Relaxed surfaces of SSeMg2 (P-4m2)

Miller indices refer to the conventional cell with roughly a = 4.1 Å, c = 5.8 Å. A slab's termination, or an adsorbate's site, needn't be the most stable one. Unless it was free, the lattice is the bulk crystal's, which may come from another functional.

A (100) slab (8 Mg, 4 S and 4 Se atoms), relaxed in r2SCAN with the first 8 atoms held:
16
Lattice="4.1055 0 0 0 5.7953 0 0 0 28.6893" pbc="T T F"
S 0 0 11.266
Mg 2.053 1.374 11.266
Se 2.053 2.898 13.318
Mg 0 4.421 13.318
S 0 0 15.371
Mg 2.053 1.374 15.371
Se 2.053 2.898 17.424
Mg 0 4.421 17.424
S 0 5.737 7.134
Mg 2.053 1.065 7.482
Se 2.053 2.908 9.202
Mg 0 4.43 9.179
S 0 0.028 19.445
Mg 2.053 1.413 19.564
Mg 0 4.061 21.099
Se 2.053 2.807 21.695

A (112) slab (14 Mg, 7 S and 7 Se atoms), relaxed in r2SCAN:
28
Lattice="5.8061 0 0 0 8.2034 0 0 0 26.7307" pbc="T T F"
Se 2.965 2.081 7.022
S 2.896 6.096 7.202
Mg 1.668 4.117 7.606
Mg 1.816 8.159 7.585
Mg 4.265 2.104 9.215
Mg 4.313 6.074 9.164
Se 5.735 0.003 9.26
S 5.747 4.074 9.296
S 2.846 2.031 11.276
Mg 1.402 4.037 11.295
Se 2.856 6.148 11.309
Mg 1.378 0.039 11.38
Mg 4.278 1.979 13.293
Se 5.729 4.086 13.365
Mg 4.278 6.194 13.437
S 5.734 8.188 13.365
Se 2.856 2.025 15.422
Mg 1.402 4.135 15.436
Mg 1.378 8.134 15.351
S 2.846 6.141 15.455
S 5.747 4.099 17.434
Mg 4.265 6.069 17.516
Se 5.735 8.17 17.47
Mg 4.313 2.099 17.566
Mg 1.816 0.014 19.145
Mg 1.668 4.056 19.124
S 2.896 2.077 19.529
Se 2.965 6.091 19.708

A (201) slab (28 Mg, 14 S and 14 Se atoms), relaxed in r2SCAN with the first 22 atoms held:
56
Lattice="8.211 0 0 0 12.2962 0 0 0 27.8647" pbc="T T F"
S 0 9.555 11.489
S 4.106 9.555 11.489
Mg 2.053 10.85 11.948
Mg 6.158 10.85 11.948
Se 2.053 6.138 12.456
Se 6.158 6.138 12.456
Mg 0 7.574 12.965
Mg 4.106 7.574 12.965
S 0 2.721 13.424
S 4.106 2.721 13.424
Mg 2.053 4.017 13.883
Mg 6.158 4.017 13.883
Se 2.053 11.601 14.391
Se 6.158 11.601 14.391
Mg 0 0.74 14.9
Mg 4.106 0.74 14.9
S 0 8.184 15.359
S 4.106 8.184 15.359
Mg 2.053 9.479 15.817
Mg 6.158 9.479 15.817
Se 2.053 4.767 16.326
Se 6.158 4.767 16.326
S 4.106 10.794 7.636
S 0 10.864 7.607
Mg 0 6.015 8.007
Mg 2.062 11.772 8.321
Mg 6.149 11.772 8.321
Se 2.009 7.389 8.459
Se 6.202 7.389 8.459
Mg 4.106 8.842 9.05
Mg 0 8.962 9.098
S 4.106 3.996 9.504
S 0 4.166 9.494
Mg 2.202 5.302 10.061
Mg 6.009 5.302 10.061
Se 2.045 0.704 10.519
Se 6.166 0.704 10.519
Mg 0 2.155 11
Mg 4.106 2.155 11.018
Mg 0 6.182 16.834
Mg 4.106 6.171 16.752
S 0 1.295 17.237
S 4.106 1.441 17.222
Mg 1.99 2.631 17.756
Mg 6.221 2.631 17.756
Mg 0 11.371 18.217
Se 2.213 10.259 18.312
Se 5.998 10.259 18.312
S 0 6.662 19.225
S 4.106 6.696 19.235
Mg 1.973 7.946 19.16
Mg 6.239 7.946 19.16
Mg 4.106 1.373 19.652
Mg 4.106 4.372 20.098
Se 2.135 2.821 20.275
Se 6.076 2.821 20.275

A (113) slab (28 Mg, 14 S and 14 Se atoms), relaxed in r2SCAN with the first 22 atoms held:
56
Lattice="10.8564 0 0 -3.1051 11.1893 0 0 0 25.5777" pbc="T T F"
S 7.74 5.161 10.716
S 6.187 10.755 10.716
Mg -0.054 1.491 11.056
Mg -1.607 7.086 11.056
Se 2.312 0.641 11.521
Se 0.759 6.236 11.521
Mg 3.901 2.589 11.985
Mg 2.348 8.184 11.985
S 6.187 1.717 12.325
S 4.635 7.312 12.325
Mg 7.697 3.642 12.665
Mg 6.144 9.237 12.665
Se 10.063 2.793 13.129
Se 8.51 8.387 13.129
Mg 0.796 4.74 13.593
Mg -0.757 10.335 13.593
S 3.082 3.868 13.933
S 1.529 9.463 13.933
Mg 6.144 0.199 14.273
Mg 4.592 5.793 14.273
Se 6.958 4.944 14.737
Se 5.405 10.538 14.737
S 1.763 5.58 7.325
S 2.987 1.087 7.437
Mg 1.73 3.103 7.435
Se 5.477 7.363 8.131
Mg 2.983 7.521 8.145
Se 7.155 1.742 8.153
Mg 4.776 2.329 8.327
Mg 8.486 3.615 9.048
S -0.058 2.986 9.115
S -1.619 8.573 9.116
Mg 6.959 9.136 9.066
Mg -0.215 10.534 9.295
Mg 1.415 4.9 9.59
Se 2.24 9.523 9.721
Se 3.886 4.073 9.956
Mg 6.975 0.323 10.295
Mg 5.466 6.073 10.314
Mg 10.157 1.267 15.239
Mg 8.658 6.808 15.237
S 1.623 0.444 15.539
S 0.11 5.96 15.669
Mg 3.163 2.491 15.844
Mg 1.568 8.065 16.057
Mg 5.584 8.573 16.341
Se 5.481 1.468 16.385
Se 3.786 6.914 16.423
Mg 7.317 3.167 16.46
S 7.724 7.982 17.139
Mg -1.604 9.732 17.074
S 9.439 2.499 17.199
Mg 0.392 4.043 17.246
Mg 3.697 0.709 18.055
Se 2.5 3.006 18.22
Se 0.595 9.406 18.153
